Relaxed surfaces of LiVO3 (R3c)

Miller indices refer to the conventional cell with roughly a = 4.9 Å, c = 13.4 Å. A slab's termination, or an adsorbate's site, needn't be the most stable one. Unless it was free, the lattice is the bulk crystal's, which may come from another functional.

A (11-23) slab (10 Li, 30 O and 10 V atoms), relaxed in r2SCAN with the first 20 atoms held:
50
Lattice="5.2971 0 0 2.3043 8.2418 0 0 0 25.3625" pbc="T T F"
O 1.041 1.41 11.03
O 2.466 6.499 11.026
Li 5.745 5.799 11.137
O 3.689 1.927 11.282
O 1.582 3.997 11.347
V 5.612 2.874 11.502
O 4.231 4.524 11.603
O 5.115 7.676 11.598
Li 3.097 8.02 12.218
V 2.964 5.095 12.583
O 5.459 2.7 13.187
O 6.338 5.853 13.192
Li 3.441 2 13.299
O 3.689 6.37 13.443
O 4.575 0.199 13.508
V 5.612 7.317 13.664
O 1.927 0.726 13.764
O 2.81 3.877 13.76
Li 6.09 4.221 14.379
V 0.659 1.297 14.744
O 5 4.15 6.928
Li 5.134 8.22 7.955
V 4.845 4.499 8.471
O 3.524 7.395 8.568
O 3.119 4.879 8.887
O 2.354 1.5 8.984
O 5.963 5.777 8.973
Li 0.468 1.279 9.078
V 2.371 6.485 9.334
O 6.572 8.185 9.345
O 5.152 3.105 9.424
Li 2.772 3.253 9.894
V 3.039 0.689 10.376
Li 3.522 6.249 15.346
O 5.419 7.134 15.337
O 4.065 1.976 15.392
O 1.411 2.488 15.634
O 4.615 4.585 15.856
O 2.835 8.193 15.941
V 3.294 3.424 15.978
O 1.928 5.077 16.07
Li 3.679 0.332 16.391
V 5.874 5.5 17.06
O 3.131 3.101 17.553
O 4.148 6.464 17.611
V 2.972 7.657 17.653
O 6.637 7.073 17.866
O 5.93 4.414 18.232
Li 1.427 2.625 18.345
O 1.059 0.754 18.513

A (11-20) slab (10 Li, 30 O and 10 V atoms), relaxed in r2SCAN:
50
Lattice="5.2971 0 0 0.6885 7.2109 0 0 0 27.4875" pbc="T T F"
O 4.19 3.515 7.313
O 4.584 6.722 7.889
O 2.319 1.694 8.249
V 3.196 3.426 8.551
O 2.624 5.139 8.789
Li 0.704 5.655 8.843
V 3.327 7.192 8.783
Li 0.49 1.951 8.981
O 0.656 0.142 9.694
O 4.258 2.973 9.816
O 3.312 0.169 10.316
O 1.553 3.028 10.361
O 5.402 5.214 10.689
Li 3.079 2.041 11.251
V 5.596 3.611 11.281
Li 3.446 5.574 11.311
V 5.94 7.171 11.258
O 5.103 1.553 11.828
O 3.652 3.818 12.243
O 1.919 6.546 12.187
O 1.004 3.808 12.828
O 4.552 6.573 12.786
O 2.439 1.584 13.148
Li 0.408 1.987 13.733
V 3.274 7.208 13.728
V 2.929 3.603 13.76
Li 0.752 5.592 13.754
O 2.783 5.189 14.34
O 0.66 0.203 14.66
O 4.208 2.967 14.702
O 3.308 0.213 15.244
O 1.574 2.941 15.3
O 5.447 5.158 15.66
V 5.251 0.005 16.206
Li 3.102 1.969 16.177
V 5.595 3.565 16.229
Li 3.423 5.647 16.236
O 5.058 1.609 16.798
O 1.897 6.633 17.126
O 3.656 3.774 17.171
O 4.603 6.578 17.672
O 1.001 3.748 17.793
Li 0.834 5.557 18.506
Li 0.36 2.049 18.645
O 2.28 1.534 18.699
V 2.982 3.586 18.705
V 3.54 7.031 18.936
O 2.663 5.299 19.238
O 4.239 3.116 19.598
O 4.535 7.12 20.175

A (11-23) slab (10 Li, 30 O and 10 V atoms), relaxed in r2SCAN with the first 20 atoms held:
50
Lattice="5.2971 0 0 2.3043 8.2418 0 0 0 25.9352" pbc="T T F"
V 0.659 1.297 10.994
O 4.034 2.054 11.603
O 5.459 7.143 11.598
Li 3.441 6.443 11.71
O 1.385 2.572 11.855
O 4.575 4.642 11.919
V 3.308 3.518 12.075
O 0.506 0.078 12.171
O 1.927 5.169 12.176
Li 3.785 0.423 12.791
V 5.956 5.74 13.156
O 3.155 3.344 13.76
O 4.034 6.497 13.764
Li 1.137 2.644 13.871
O 6.682 7.015 14.016
O 2.271 0.843 14.081
V 3.308 7.961 14.236
O 4.919 1.37 14.337
O 5.803 4.521 14.332
Li 3.785 4.866 14.952
O 5.775 1.844 7.083
O 1.685 4.401 7.515
O 4.188 4.207 7.597
V 5.665 3.264 7.875
Li 0.642 0.228 8.362
V 2.975 4.962 8.651
O 3.823 6.466 9.066
O 5.524 2.832 9.497
O 6.465 5.883 9.513
O 4.396 0.234 9.55
Li 3.412 1.901 9.758
O 1.836 0.707 9.874
O 2.942 3.906 9.91
V 5.562 7.233 9.922
Li 6.104 4.265 10.78
V 3.661 1.813 15.46
O 1.885 2.659 15.84
O 3.13 7.781 15.852
Li 6.569 6.889 16.195
O 4.502 3.05 16.338
O 3.543 0.57 16.54
O 2.392 5.164 16.587
V 6.338 3.923 16.686
O 5.185 5.53 16.779
Li 1.756 0.304 17.309
V 3.721 5.644 17.787
O 1.05 3.373 18.197
Li 4.453 2.921 18.394
O 3.556 7.146 18.44
O 3.748 4.513 18.961

A (10-14) slab (8 Li, 24 O and 8 V atoms), relaxed in r2SCAN with the first 16 atoms held:
40
Lattice="4.9409 0 0 0 7.2437 0 0 0 25.1062" pbc="T T F"
Li 0 1.761 10.953
Li 0 5.383 10.953
V 2.47 3.349 11.238
V 2.47 6.971 11.238
O 1.89 1.296 11.542
O 3.051 4.918 11.542
O 3.999 2.589 12.553
O 0.942 6.211 12.553
O 1.523 3.381 13.173
O 3.418 7.003 13.173
Li 2.47 1.509 13.589
Li 2.47 5.131 13.589
V 0 3.097 13.875
V 0 6.719 13.875
O 0.581 1.045 14.178
O 4.36 4.666 14.178
O 0.819 6.7 7.306
O 3.338 0.244 7.825
O 1.612 3.894 7.932
Li 2.379 5.754 8.074
Li 2.317 1.802 8.287
V 4.806 7.202 8.507
O 0.392 1.742 8.73
O 4.282 5.011 8.712
V 0.292 3.6 8.834
O 3.264 2.832 9.88
O 1.516 6.48 9.917
O 0.846 3.702 10.539
O 3.99 7.232 10.479
O 3.445 2.398 15.061
O 1.479 5.832 15.066
O 4.021 6.868 15.814
O 0.871 3.002 16.026
Li 0.019 4.851 16.176
V 2.57 2.956 16.437
V 2.538 6.172 16.375
Li 4.786 1.252 16.591
O 3.138 4.577 16.961
O 1.638 6.967 17.443
O 3.013 1.966 17.621

A (01-12) slab (6 Li, 18 O and 6 V atoms), relaxed in r2SCAN with the first 10 atoms held:
30
Lattice="4.9409 0 0 0 5.2971 0 0 0 24.4002" pbc="T T F"
O 3.999 1.582 10.885
O 3.413 4.231 10.885
V 0 0.315 11.517
V 2.47 2.964 11.517
O 1.523 1.041 11.733
O 0.948 3.689 11.733
O 4.36 0.162 13.108
O 3.051 2.81 13.108
Li 2.47 0.793 13.515
Li 0 3.441 13.515
O 1.09 1.063 7.26
O 1.381 3.712 7.26
V 2.397 2.576 7.932
V 0.073 5.225 7.932
O 3.535 0.778 8.022
O 3.876 3.426 8.022
O 1.887 2.46 9.553
O 0.583 5.109 9.553
Li 2.51 0.423 9.807
Li 4.901 3.071 9.807
O 0.923 1.924 14.513
O 1.547 4.573 14.513
V 4.907 0.647 15.087
V 2.504 3.296 15.087
O 3.371 1.371 15.307
O 4.04 4.02 15.307
O 0.498 0.44 16.687
O 1.972 3.088 16.687
Li 2.196 1.197 16.772
Li 0.274 3.846 16.772

A (01-15) slab (20 Li, 60 O and 20 V atoms), relaxed in r2SCAN with the first 38 atoms held:
100
Lattice="8.7683 0 0 -2.7841 9.4814 0 0 0 25.9104" pbc="T T F"
Li 3.471 3.594 11.054
Li 2.079 8.335 11.054
O 2.022 2.186 11.287
V 0.398 2.692 11.314
O 0.63 6.927 11.287
V -0.994 7.432 11.314
O 5.224 4.714 11.551
O 3.832 9.455 11.551
O 0.509 4.312 11.82
O -0.883 9.052 11.82
Li 6.463 1.898 12.189
Li 5.071 6.639 12.189
V 3.39 0.996 12.449
O 4.483 2.298 12.422
V 1.998 5.736 12.449
O 3.091 7.039 12.422
O -0.225 1.903 12.686
O -1.617 6.644 12.686
O 2.968 4.434 12.955
O 1.576 9.174 12.955
Li 0.687 0.202 13.324
Li -0.705 4.942 13.324
O 6.614 3.535 13.557
V 4.99 4.04 13.584
O 5.222 8.276 13.557
V 3.598 8.781 13.584
O 2.44 1.322 13.821
O 1.048 6.062 13.821
O 6.494 0.919 14.09
O 5.102 5.66 14.09
Li 2.287 3.246 14.459
Li 0.895 7.987 14.459
V 7.983 2.344 14.719
O 0.307 3.647 14.692
V 6.59 7.085 14.719
O -1.085 8.388 14.692
O 4.367 3.252 14.956
O 2.975 7.993 14.956
O 0.411 2.758 6.792
O 0.681 8.377 6.928
O 2.658 4.374 7.663
Li 3.054 8.923 7.743
Li 4.63 4.288 7.83
V 1.511 3.041 7.943
O 5.333 1.207 8.007
Li 7.6 2.863 8.07
O 0.747 5.911 8.178
O 2.498 1.584 8.273
V 0.556 7.613 8.332
O 6.358 4.218 8.45
O 4.287 6.127 8.519
O 4.618 8.851 8.707
V 2.682 5.878 8.824
Li 5.973 7.147 8.892
V 4.131 1.589 9.057
O 2.223 7.683 9.051
O 0.577 3.37 9.315
O -0.842 8.08 9.267
O 4.417 3.152 9.57
Li 1.853 0.445 9.899
Li 0.321 5.176 9.999
O 0.072 1.022 10.194
V 6.312 4.329 10.171
O -1.454 5.712 10.288
V 5.005 9.184 10.287
O 3.94 0.531 10.415
O 2.505 5.292 10.388
O 7.203 2.995 10.732
O 5.827 7.746 10.764
Li 3.406 6.151 14.809
O 0.145 1.059 15.261
O -1.263 5.835 15.344
Li 5.155 1.532 15.451
V 2.197 0.608 15.849
O 3.837 0.112 15.929
O 2.446 4.876 15.89
V 0.817 5.383 15.931
O 7.001 2.743 16.149
O 5.517 7.522 16.105
O 2.264 2.273 16.371
O 0.954 7.024 16.426
Li 5.562 9.441 16.841
V 3.616 3.501 17.068
Li 6.953 4.545 17.065
O 4.955 4.939 17.117
O -1.24 9.297 17.131
O 0.169 4.588 17.221
V 2.145 8.441 17.218
O 6.127 0.214 17.276
O 4.712 2.307 17.461
V 4.949 6.602 17.529
V 6.76 2.024 17.821
O 3.341 7.148 17.838
Li 0.975 2.884 17.945
O 8.297 1.45 18.096
Li -0.766 7.861 18.296
O 2.771 3.783 18.405
O 1.187 8.644 18.48
O 6.127 6.945 18.609
O 6.666 3.315 18.777
